Relaxed structures: Pa-3 MgTe2(100) on Fm-3m RbCl(100)

2 cells of MgTe2(100) on 5 of RbCl(100), with [01-1] along [01-3]; the film is strained by +4.0% and +4.0% in the plane and −2.3% along its normal. The learned potential PET-MAD placed the film on the substrate, for up to three pairs of terminations. DFT then relaxed up to 6 Å on each side of the interface, with the rest of the substrate held and the rest of the film rigid, and the same atoms of each slab alone.

The interface (30 Cl, 28 Mg, 30 Rb and 56 Te atoms), relaxed in r2SCAN+rVV10:
144
Lattice="4.634 9.268 0 -9.268 4.634 0 0 0 56" pbc="T T F"
Cl -0.005 0.005 7.124
Rb -2.32 2.321 7.127
Cl -4.639 4.639 7.124
Cl -0.005 4.639 7.124
Rb -6.954 6.955 7.127
Rb -2.32 6.955 7.127
Rb 2.314 6.955 7.127
Cl -4.639 9.273 7.124
Cl -0.005 9.273 7.124
Rb -2.32 11.589 7.127
Cl -2.314 2.325 10.374
Rb -9.26 4.642 10.384
Rb -4.626 4.642 10.384
Rb 0.008 4.642 10.384
Cl -6.948 6.958 10.374
Cl -2.314 6.959 10.374
Cl 2.32 6.959 10.374
Rb -4.626 9.276 10.384
Rb 0.008 9.276 10.384
Cl -2.314 11.592 10.374
Cl 0 0 13.669
Rb -2.317 2.317 13.669
Cl -4.634 4.634 13.669
Cl 0 4.634 13.669
Rb -6.951 6.951 13.669
Rb -2.317 6.951 13.669
Rb 2.317 6.951 13.669
Cl -4.634 9.268 13.669
Cl 0 9.268 13.669
Rb -2.317 11.585 13.669
Rb 0 0 16.946
Cl -2.317 2.317 16.946
Rb -4.634 4.634 16.946
Rb 0 4.634 16.946
Cl -6.951 6.951 16.946
Cl -2.317 6.951 16.946
Cl 2.317 6.951 16.946
Rb -4.634 9.268 16.946
Rb 0 9.268 16.946
Cl -2.317 11.585 16.946
Rb -2.32 2.316 20.19
Cl -4.674 4.641 20.203
Rb -6.944 6.932 20.154
Rb -2.28 6.91 20.216
Rb 2.332 6.999 20.193
Cl -4.666 9.211 20.248
Cl -0.033 9.286 20.207
Rb -2.363 11.568 20.231
Cl 0.069 4.594 20.3
Cl -9.227 4.683 20.297
Cl -2.289 2.295 23.339
Cl 2.285 7.053 23.325
Cl -2.317 6.842 23.398
Rb -4.567 4.501 23.451
Rb -4.635 9.255 23.521
Rb -0.092 9.298 23.492
Cl -2.441 11.611 23.456
Rb 0.046 4.691 23.656
Rb 4.576 9.281 23.737
Cl -6.529 6.689 24.789
Te -4.435 2.822 26.685
Te 2.516 5.251 26.726
Te -2.651 9.168 26.667
Te -0.442 2.318 26.826
Mg -6.73 6.936 27.217
Mg -2.168 4.474 27.732
Mg -4.337 11.338 27.691
Mg 0.151 9.353 27.751
Te -6.622 3.911 28.038
Te 0.323 6.302 28.073
Te -3.76 7.015 28.055
Te 3.141 9.326 28.063
Te -7.812 7.297 29.999
Te -2.759 3.445 30.25
Te -5.055 10.402 30.216
Te -0.975 9.716 30.261
Mg -0.994 1.023 30.862
Mg -5.72 3.435 30.89
Mg 1.226 5.637 30.857
Mg -3.388 7.933 30.89
Te -1.676 5.556 31.68
Te -5.801 6.326 31.676
Te 1.15 8.643 31.676
Te -3.993 12.507 31.68
Te -0.52 2.081 33.582
Te -4.644 2.846 33.585
Te 2.307 5.163 33.585
Te -2.837 9.032 33.582
Mg -6.841 6.838 34.347
Mg 0.11 9.155 34.347
Mg -2.207 4.527 34.355
Mg -4.524 11.478 34.355
Te -6.716 3.881 35.121
Te 0.235 6.198 35.121
Te -3.889 6.967 35.114
Te 3.062 9.284 35.114
Te -2.727 3.489 37.027
Te -7.875 7.355 37.018
Te -0.924 9.672 37.018
Te -5.044 10.44 37.027
Mg -1.041 1.046 37.786
Mg -5.676 3.362 37.79
Mg 1.275 5.679 37.79
Mg -3.358 7.997 37.786
Te -1.676 5.556 38.559
Te -5.801 6.326 38.555
Te 1.15 8.643 38.555
Te -3.993 12.507 38.559
Te -0.52 2.081 40.46
Te -4.644 2.846 40.463
Te 2.307 5.163 40.463
Te -2.837 9.032 40.46
Mg -2.207 4.527 41.234
Mg -6.841 6.838 41.225
Mg 0.11 9.155 41.225
Mg -4.524 11.478 41.234
Te -6.716 3.881 41.999
Te 0.235 6.198 41.999
Te -3.889 6.967 41.993
Te 3.062 9.284 41.993
Te -2.727 3.489 43.905
Te -7.875 7.355 43.896
Te -0.924 9.672 43.896
Te -5.044 10.44 43.905
Mg -1.025 1.111 44.703
Mg -5.628 3.331 44.707
Mg 1.323 5.648 44.707
Mg -3.342 8.062 44.703
Te -1.645 5.591 45.358
Te -5.751 6.325 45.358
Te 1.2 8.642 45.358
Te -3.962 12.542 45.358
Te -0.63 2.056 47.512
Te -4.745 2.815 47.517
Te 2.206 5.132 47.517
Te -2.947 9.007 47.512
Mg -2.32 4.656 47.897
Mg -6.855 6.668 47.897
Mg 0.096 8.985 47.897
Mg -4.637 11.607 47.897
Te -6.921 3.897 48.91
Te 0.03 6.214 48.91
Te -4.035 6.833 48.905
Te 2.916 9.15 48.905

The strained slab of Pa-3 MgTe2(100) alone (28 Mg and 56 Te atoms), relaxed in r2SCAN+rVV10:
84
Lattice="4.634 9.268 0 -9.268 4.634 0 0 0 35.84" pbc="T T F"
Te -0.341 2.188 6.765
Te -4.431 2.865 6.768
Te 2.52 5.182 6.768
Te -2.658 9.139 6.765
Mg -2.044 4.362 7.79
Mg -6.801 7.054 7.789
Mg 0.15 9.371 7.789
Mg -4.361 11.313 7.79
Te -6.592 3.918 8.191
Te 0.359 6.235 8.191
Te -3.755 7 8.19
Te 3.196 9.317 8.19
Te -7.887 7.382 10.346
Te -0.936 9.699 10.346
Te -2.715 3.455 10.351
Te -5.032 10.406 10.351
Mg -1.034 0.996 11.001
Mg -5.698 3.405 11.001
Mg 1.253 5.722 11.001
Mg -3.351 7.947 11.001
Te -1.656 5.561 11.811
Te -5.781 6.33 11.808
Te 1.17 8.647 11.808
Te -3.973 12.512 11.811
Te -0.5 2.086 13.713
Te -4.624 2.851 13.716
Te 2.327 5.168 13.716
Te -2.817 9.037 13.713
Mg -2.187 4.532 14.487
Mg -6.821 6.843 14.478
Mg 0.13 9.16 14.478
Mg -4.504 11.483 14.487
Te -3.869 6.972 15.245
Te 3.082 9.289 15.245
Te -6.697 3.886 15.252
Te 0.254 6.203 15.252
Te -7.855 7.36 17.149
Te -0.904 9.677 17.149
Te -2.707 3.494 17.158
Te -5.024 10.445 17.158
Mg -1.022 1.051 17.917
Mg -5.656 3.367 17.921
Mg 1.295 5.684 17.921
Mg -3.339 8.002 17.917
Te -1.656 5.561 18.69
Te -5.781 6.33 18.686
Te 1.17 8.647 18.686
Te -3.973 12.512 18.69
Te -0.5 2.086 20.592
Te -4.624 2.851 20.595
Te 2.327 5.168 20.595
Te -2.817 9.037 20.592
Mg -2.187 4.532 21.365
Mg -6.821 6.843 21.357
Mg 0.13 9.16 21.357
Mg -4.504 11.483 21.365
Te -6.697 3.886 22.131
Te 0.254 6.203 22.131
Te -3.869 6.972 22.124
Te 3.082 9.289 22.124
Te -2.707 3.494 24.037
Te -7.855 7.36 24.028
Te -0.904 9.677 24.028
Te -5.024 10.445 24.037
Mg -1.005 1.116 24.834
Mg -5.608 3.336 24.838
Mg 1.343 5.653 24.838
Mg -3.322 8.067 24.834
Te -1.625 5.596 25.489
Te -5.731 6.33 25.489
Te 1.22 8.647 25.489
Te -3.942 12.547 25.489
Te -0.61 2.061 27.644
Te -4.725 2.82 27.648
Te 2.226 5.137 27.648
Te -2.927 9.012 27.644
Mg -2.3 4.661 28.029
Mg -6.835 6.672 28.029
Mg 0.115 8.989 28.029
Mg -4.617 11.612 28.029
Te -6.901 3.902 29.041
Te 0.05 6.219 29.041
Te -4.015 6.838 29.036
Te 2.936 9.155 29.036
